Relaxed structures from a DFT study of these cases:
- a C dangling bond (backed by three Si) with added F near the interface of Al2O3 on 4H-SiC(0001)
- a C dangling bond (backed by three Si) near the interface of Al2O3 on 4H-SiC(0001)

They can include metastable forms and reference structures, such as a clean host or a free molecule. Learned potentials proposed many of the starting structures, and made any amorphous part.

A periodic cell (Al50C75FH3O81Si75), relaxed in HSE06:
285
Lattice="11.0974 0 0 -0.4268 11.0892 0 0.2194 0.2714 24.2736" pbc="T T T"
C 8.194 0.843 0.126
C 10.34 3.183 0.2
C 7.338 3.802 0.168
C 4.319 4.514 0.187
C 6.494 6.726 0.211
C 0.464 8.287 0.188
C 5.607 9.698 0.242
C 0.052 0.18 0.288
C 5.201 1.591 0.343
C 1.317 5.322 0.337
C 3.478 7.633 0.345
C 8.694 8.968 0.26
C 2.625 10.582 0.333
C 2.246 2.423 0.37
C 9.504 6.043 0.506
Si 6.509 0.33 0.826
Si 8.632 2.578 0.771
Si 4.761 6.269 0.787
Si 6.91 8.475 0.809
Si 0.482 1.926 0.863
Si 5.636 3.34 0.854
Si 7.725 5.503 0.884
Si 1.733 7.1 0.85
Si 0.895 9.994 0.869
Si 9.017 10.748 0.877
Si 3.516 1.166 1.021
Si 2.664 4.139 0.991
Si 9.953 7.807 1.007
Si 3.948 9.314 0.975
Si 10.77 4.78 1.093
C 6.495 0.372 2.745
C 8.628 2.591 2.711
C 4.763 6.301 2.717
C 6.93 8.501 2.727
C 0.518 1.881 2.767
C 5.637 3.346 2.756
C 2.646 4.105 2.844
C 7.769 5.54 2.77
C 1.783 7.047 2.764
C 3.918 9.297 2.834
C 0.934 10.004 2.769
C 9.039 10.728 2.769
C 3.501 1.146 2.856
C 10.76 4.809 2.907
C 9.914 7.774 2.85
Si 1.78 0.635 3.418
Si 9.896 1.371 3.385
Si 6.923 2.1 3.368
Si 3.942 2.873 3.443
Si 9.028 4.299 3.425
Si 6.047 5.071 3.389
Si 3.073 5.836 3.418
Si 8.187 7.274 3.407
Si 5.209 8.026 3.377
Si 2.212 8.773 3.419
Si 10.326 9.516 3.424
Si 7.337 10.23 3.388
Si 4.372 10.998 3.442
Si 0.949 3.575 3.47
Si 0.101 6.553 3.465
C 1.785 0.624 5.305
C 9.899 1.37 5.286
C 6.913 2.105 5.272
C 3.931 2.855 5.323
C 0.945 3.575 5.34
C 9.037 4.315 5.309
C 6.05 5.071 5.285
C 3.07 5.816 5.31
C 0.092 6.543 5.337
C 8.188 7.276 5.295
C 5.204 8.019 5.28
C 2.212 8.758 5.311
C 10.328 9.505 5.306
C 7.337 10.23 5.283
C 4.356 10.985 5.319
Si 6.492 0.379 5.913
Si 3.495 1.121 5.929
Si 0.508 1.847 5.936
Si 8.611 2.592 5.918
Si 5.643 3.344 5.918
Si 2.651 4.086 5.944
Si 10.752 4.811 5.94
Si 7.759 5.554 5.921
Si 4.777 6.302 5.928
Si 9.896 7.776 5.926
Si 6.907 8.509 5.915
Si 3.926 9.253 5.928
Si 0.936 9.988 5.934
Si 9.042 10.732 5.914
Si 1.796 7.038 5.956
C 6.484 0.375 7.79
C 3.491 1.113 7.81
C 0.512 1.84 7.815
C 8.607 2.59 7.802
C 5.641 3.343 7.803
C 2.647 4.077 7.825
C 10.751 4.805 7.819
C 7.765 5.554 7.799
C 4.773 6.296 7.815
C 1.793 7.024 7.84
C 9.893 7.771 7.799
C 6.903 8.506 7.795
C 3.922 9.251 7.821
C 0.938 9.975 7.813
C 9.043 10.726 7.797
Si 0.086 0.108 8.441
Si 8.182 0.86 8.42
Si 5.207 1.611 8.411
Si 2.221 2.347 8.44
Si 10.319 3.07 8.422
Si 7.343 3.842 8.446
Si 4.358 4.569 8.444
Si 9.47 6.049 8.439
Si 6.486 6.78 8.442
Si 0.498 8.251 8.45
Si 8.607 8.997 8.428
Si 5.637 9.742 8.444
Si 1.359 5.295 8.465
Si 3.5 7.532 8.471
Si 2.633 10.478 8.459
C 8.172 0.85 10.307
C 5.203 1.615 10.279
C 2.226 2.348 10.341
C 10.31 3.046 10.292
C 4.357 4.558 10.343
C 9.478 6.049 10.311
C 6.486 6.77 10.313
C 0.491 8.231 10.334
C 8.599 8.994 10.3
C 5.643 9.749 10.337
C 10.759 11.175 10.329
C 7.35 3.849 10.359
C 1.353 5.275 10.372
C 3.493 7.54 10.375
C 2.621 10.483 10.364
Si 6.466 0.388 10.934
Si 3.507 1.121 10.924
Si 0.506 1.825 10.894
Si 8.603 2.564 10.869
Si 5.649 3.326 10.916
Si 2.65 4.067 10.94
Si 10.709 4.775 10.944
Si 4.791 6.298 10.95
Si 9.868 7.769 10.944
Si 9.029 10.704 10.893
Si 7.793 5.598 11.006
Si 1.772 7.009 10.952
Si 6.897 8.485 10.974
Si 3.944 9.284 10.974
Si 0.921 9.926 10.994
H 0.543 1.792 12.368
H 4.784 6.258 12.437
O 8.501 2.466 12.534
O 10.56 4.621 12.521
O 9.073 10.726 12.532
O 6.328 0.564 12.591
O 3.654 1.218 12.595
O 5.644 3.207 12.594
O 2.804 4.022 12.626
O 7.936 5.747 12.626
O 1.773 6.967 12.588
O 9.707 7.893 12.596
O 6.905 8.332 12.569
O 3.996 9.513 12.58
O 0.844 9.68 12.64
Al 4.076 2.862 13.502
Al 8.049 7.384 13.519
Al 4.397 11.015 13.462
Al 6.953 2.239 13.638
Al 9.393 3.936 13.643
Al 10.068 9.359 13.697
Al 9.569 0.933 13.805
Al 1.799 8.339 13.768
Al 2.542 5.206 14.041
O 10.354 2.483 14.165
O 7.734 3.661 14.546
O 10.411 10.981 14.489
O 7.957 0.948 14.614
O 5.048 1.735 14.572
O 8.593 8.859 14.614
O 2.583 9.868 14.621
O 2.749 6.87 14.737
O 3.937 4.218 14.752
O 0.3 8.585 14.796
Al 1.029 10.838 14.918
O 1.98 1.436 14.988
O 1.25 4.337 15.012
O 9.764 5.081 15.008
Al 0.699 2.592 15.145
O 5.086 10.428 15.148
O 7.627 6.712 15.198
Al 7.991 5.029 15.654
Al 6.656 11.11 15.789
Al 0.091 5.303 15.99
Al 3.727 9.463 16.005
Al 4.667 1.18 16.229
Al 8.057 8.281 16.195
Al 4.411 4.197 16.443
Al 2.766 6.997 16.494
O 0.892 6.71 16.628
Al 0.274 8.421 16.633
O 10.92 2.192 16.701
O 4.456 7.884 16.733
O 0.498 10.427 16.662
O 6.172 4.222 16.774
O 2.212 8.68 16.847
O 6.334 1.278 16.886
O 7.322 9.927 16.897
O 3.957 2.575 17.123
O 3.41 10.916 17.05
O 3.225 5.355 17.214
O 9.583 8.175 17.201
O 8.891 4.96 17.273
Al 0.198 0.718 17.586
O 0.322 4.517 17.627
O 7.18 7.36 17.629
Al 6.811 2.822 17.704
Al 10.008 3.412 17.792
Al 1.864 10.167 17.904
O 8.488 2.504 18.123
Al 5.54 7.704 18.117
Al 8.604 6.447 18.212
O 1.796 0.816 18.429
Al 1.875 4.968 18.36
O 9.579 11.075 18.547
Al 3.174 1.915 18.579
O 0.468 8.873 18.674
Al 7.059 10.202 18.686
O 5.471 9.369 18.855
Al 9.809 8.93 19.077
O 2.311 3.381 19.184
O 10.574 2.542 19.323
O 6.064 3.334 19.344
O 2.698 9.577 19.335
Al 9.134 1.321 19.448
O 5.166 6.434 19.447
O 4.5 1.046 19.514
O 1.853 6.267 19.544
O 9.738 7.032 19.46
O 7.299 0.701 19.554
O 7.85 5.491 19.573
O 8.083 9.154 19.623
Al 4.211 10.336 19.635
Al 6.241 5.025 19.877
Al 1.522 8.108 19.952
Al 0.938 2.846 20.211
Al 5.904 1.911 20.443
Al 9.03 6.082 20.762
O 10.109 9.506 20.933
Al 4.295 6.906 20.978
O 1.552 1.421 21.105
O 2.919 7.925 21.093
O 9.637 0.915 21.171
O 0.674 4.285 21.185
Al 1.669 5.858 21.396
O 0.502 7.273 21.414
Al 8.418 9.104 21.442
O 4.407 10.2 21.39
Al -0.184 11.152 21.517
O 4.486 2.536 21.614
O 3.505 5.402 21.578
O 6.383 5.046 21.741
O 8.182 7.295 21.704
O 1.196 9.805 21.706
O 7.228 2.227 21.765
O 9.181 4.57 21.797
O 5.608 7.776 21.807
O 7.156 10.244 22.02
Al 3.028 1.523 22.143
Al 2.874 9.483 22.122
Al 8.3 0.816 22.38
Al 7.626 3.858 22.456
Al 0.004 8.632 22.491
Al 4.064 4.071 22.628
Al 6.763 6.708 22.557
Al 5.568 9.493 22.578
Al 10.809 4.382 22.712
O 9.333 9.115 23.129
O 2.876 11.131 23.133
O 11.221 0.51 23.165
O 2.684 2.904 23.196
O 1.266 5.367 23.193
F 9.984 6.27 23.319
O 3.767 8.518 23.303
H 5.39 1.833 23.524

A periodic cell (Al50C75H4O81Si75), relaxed in r2SCAN:
285
Lattice="11.0974 0 0 -0.4268 11.0892 0 0.2194 0.2714 24.2736" pbc="T T T"
C 8.188 0.816 0.118
C 10.351 3.124 0.204
C 7.337 3.778 0.19
C 4.306 4.478 0.179
C 6.49 6.699 0.204
C 0.46 8.263 0.164
C 5.596 9.67 0.236
C 0.062 0.125 0.293
C 5.194 1.555 0.332
C 8.676 8.947 0.274
C 2.607 10.535 0.346
C 2.232 2.382 0.379
C 1.311 5.296 0.362
C 9.478 6.021 0.408
C 3.476 7.589 0.362
Si 6.502 0.298 0.822
Si 8.627 2.549 0.772
Si 5.633 3.308 0.845
Si 4.763 6.228 0.782
Si 6.897 8.441 0.808
Si 0.474 1.877 0.872
Si 7.746 5.487 0.881
Si 1.722 7.072 0.855
Si 0.885 9.947 0.894
Si 9.009 10.716 0.866
Si 3.511 1.128 1.01
Si 2.654 4.103 0.99
Si 10.725 4.783 1.04
Si 9.931 7.74 0.972
Si 3.944 9.273 0.978
C 6.485 0.337 2.742
C 8.618 2.555 2.714
C 4.753 6.262 2.717
C 6.918 8.468 2.728
C 3.489 1.106 2.848
C 0.506 1.838 2.772
C 5.622 3.308 2.752
C 2.631 4.068 2.84
C 7.748 5.507 2.774
C 1.769 7.014 2.768
C 9.901 7.742 2.831
C 3.908 9.26 2.835
C 0.926 9.961 2.785
C 9.033 10.699 2.763
C 10.735 4.779 2.872
Si 1.77 0.597 3.423
Si 9.883 1.336 3.391
Si 6.911 2.066 3.369
Si 3.928 2.835 3.44
Si 9.012 4.269 3.421
Si 6.036 5.033 3.39
Si 3.06 5.799 3.415
Si 8.177 7.237 3.404
Si 5.2 7.986 3.379
Si 2.201 8.733 3.428
Si 10.311 9.475 3.421
Si 7.328 10.195 3.387
Si 4.362 10.961 3.442
Si 0.925 3.547 3.454
Si 0.079 6.516 3.454
C 1.771 0.588 5.311
C 9.882 1.333 5.294
C 6.897 2.065 5.279
C 3.916 2.816 5.323
C 0.925 3.541 5.331
C 9.021 4.277 5.311
C 6.036 5.03 5.29
C 3.056 5.777 5.31
C 0.072 6.503 5.332
C 8.174 7.239 5.299
C 5.191 7.979 5.285
C 2.199 8.72 5.318
C 10.31 9.468 5.309
C 7.322 10.193 5.287
C 4.341 10.947 5.322
Si 6.475 0.339 5.924
Si 3.481 1.085 5.934
Si 0.492 1.814 5.938
Si 8.594 2.554 5.928
Si 5.628 3.304 5.925
Si 2.632 4.046 5.941
Si 10.733 4.773 5.942
Si 7.743 5.516 5.926
Si 4.764 6.26 5.93
Si 9.88 7.739 5.93
Si 6.893 8.47 5.924
Si 3.912 9.212 5.932
Si 0.92 9.95 5.938
Si 9.025 10.695 5.922
Si 1.777 6.996 5.951
C 6.462 0.329 7.807
C 3.476 1.076 7.815
C 0.493 1.806 7.821
C 8.586 2.549 7.818
C 5.624 3.3 7.813
C 2.628 4.033 7.827
C 10.73 4.765 7.825
C 7.748 5.515 7.81
C 4.76 6.252 7.819
C 1.772 6.979 7.834
C 9.877 7.734 7.808
C 6.885 8.466 7.812
C 3.904 9.205 7.826
C 0.921 9.936 7.82
C 9.021 10.689 7.808
Si 8.156 0.819 8.443
Si 5.189 1.569 8.43
Si 2.203 2.305 8.45
Si 10.296 3.031 8.439
Si 4.34 4.525 8.448
Si 9.452 6.013 8.449
Si 8.59 8.96 8.442
Si 10.736 11.163 8.441
Si 7.324 3.805 8.461
Si 1.339 5.252 8.464
Si 6.471 6.737 8.459
Si 3.478 7.479 8.462
Si 0.485 8.208 8.454
Si 5.612 9.694 8.465
Si 2.623 10.441 8.456
C 8.131 0.805 10.34
C 5.184 1.574 10.302
C 10.281 3.008 10.318
C 4.336 4.512 10.345
C 9.463 6.019 10.322
C 6.472 6.727 10.344
C 0.488 8.188 10.346
C 8.581 8.959 10.319
C 10.736 11.141 10.327
C 2.205 2.302 10.358
C 7.329 3.815 10.381
C 1.332 5.226 10.37
C 3.465 7.468 10.36
C 5.599 9.685 10.373
C 2.618 10.444 10.358
Si 0.483 1.786 10.911
Si 8.568 2.523 10.902
Si 5.625 3.287 10.934
Si 2.63 4.023 10.949
Si 9.006 10.674 10.91
Si 6.417 0.325 10.984
Si 3.492 1.083 10.954
Si 10.693 4.743 10.956
Si 7.787 5.56 11.036
Si 4.771 6.244 10.957
Si 1.755 6.943 10.963
Si 9.863 7.74 10.96
Si 6.881 8.445 11.002
Si 3.89 9.191 10.963
Si 0.916 9.905 10.959
H 0.508 1.745 12.387
H 4.74 6.214 12.448
O 10.565 4.647 12.538
O 9.072 10.732 12.547
O 6.202 0.408 12.626
O 3.625 1.16 12.633
O 8.453 2.446 12.567
O 5.603 3.188 12.608
O 2.773 4.014 12.63
O 1.815 6.887 12.621
O 9.741 7.898 12.613
O 6.909 8.304 12.601
O 3.788 9.286 12.612
O 0.898 9.706 12.603
O 7.982 5.714 12.667
Al 4.254 10.853 13.488
Al 4.01 2.876 13.559
Al 8.096 7.412 13.554
Al 6.888 2.301 13.728
Al 9.341 4.055 13.662
Al 1.987 8.462 13.671
Al 10.137 9.422 13.685
Al 9.563 1.023 13.773
Al 2.539 5.375 13.943
O 10.319 2.591 14.179
O 10.464 11.092 14.433
O 7.956 0.997 14.611
O 5.102 1.877 14.636
O 7.707 3.726 14.581
O 8.673 8.89 14.615
O 2.707 10.106 14.601
O 3.916 4.335 14.736
O 2.857 7.032 14.718
O 0.444 8.725 14.74
O 2.028 1.624 14.902
Al 1.084 11.003 14.87
O 1.246 4.499 14.962
O 9.725 5.194 15.043
Al 0.705 2.745 15.094
O 5.138 10.434 15.14
O 7.605 6.79 15.232
Al 7.916 5.095 15.709
Al 6.675 11.148 15.779
Al 0.099 5.441 15.957
Al 3.802 9.552 16.047
Al 8.128 8.35 16.214
Al 4.713 1.297 16.256
Al 4.41 4.314 16.422
Al 2.803 7.099 16.476
O 0.923 6.842 16.593
Al 0.334 8.569 16.552
O 0.588 10.588 16.612
O 10.983 2.3 16.684
O 6.194 4.324 16.758
O 4.503 7.955 16.792
O 2.266 8.805 16.799
O 6.377 1.335 16.902
O 7.341 9.975 16.897
O 4.005 2.689 17.142
O 9.683 8.452 17.133
O 3.475 11.022 17.07
O 3.22 5.463 17.232
O 8.831 4.981 17.317
Al 0.251 0.827 17.573
O 0.299 4.644 17.601
Al 6.844 2.905 17.692
O 7.264 7.393 17.694
Al 10.02 3.491 17.766
Al 1.917 10.279 17.885
O 8.519 2.541 18.095
Al 5.607 7.748 18.158
Al 8.585 6.397 18.348
O 1.853 0.913 18.439
Al 1.844 5.081 18.361
Al 3.229 2.019 18.588
O 9.642 11.164 18.551
O 0.531 9.059 18.659
Al 7.078 10.288 18.673
O 5.524 9.427 18.877
Al 9.833 9.044 18.969
O 2.324 3.473 19.161
O 10.598 2.608 19.3
O 6.126 3.417 19.348
O 2.811 9.594 19.278
Al 9.156 1.4 19.438
O 9.781 7.185 19.367
O 4.548 1.105 19.514
O 5.247 6.457 19.481
O 7.325 0.776 19.567
O 1.693 6.383 19.557
O 8.116 9.256 19.594
Al 4.278 10.401 19.652
O 8.049 5.5 19.772
Al 6.392 5.087 19.941
Al 1.624 8.33 19.889
Al 0.979 2.861 20.174
Al 5.941 1.994 20.447
Al 9.425 6.31 20.903
O 10.098 9.589 20.936
Al 4.311 6.864 21.011
O 1.543 1.396 21.063
O 2.826 7.787 21.141
O 9.639 1.005 21.196
O 0.722 4.263 21.181
Al 1.608 5.924 21.393
Al 8.403 9.173 21.405
O 4.371 10.151 21.397
O 1.228 9.552 21.503
Al 10.845 11.203 21.471
O 4.48 2.521 21.621
O 3.48 5.368 21.554
O 0.005 6.996 21.613
O 8.243 7.379 21.71
O 7.265 2.318 21.767
O 6.426 5.091 21.782
O 5.63 7.789 21.792
O 9.293 4.74 21.993
O 7.125 10.302 21.987
Al 3.003 1.487 22.141
Al 2.861 9.415 22.158
Al 8.264 0.868 22.377
Al 7.702 3.945 22.489
Al 6.829 6.751 22.541
Al -0.075 8.626 22.484
Al 4.03 4.051 22.622
Al 5.574 9.492 22.572
Al 10.899 4.275 22.724
O 0.348 0.365 23.143
O 9.31 9.175 23.121
O 2.796 11.057 23.102
O 2.639 2.877 23.176
O 1.24 5.381 23.198
O 3.772 8.44 23.292
H 5.387 1.8 23.512
H 9.74 6.337 23.593
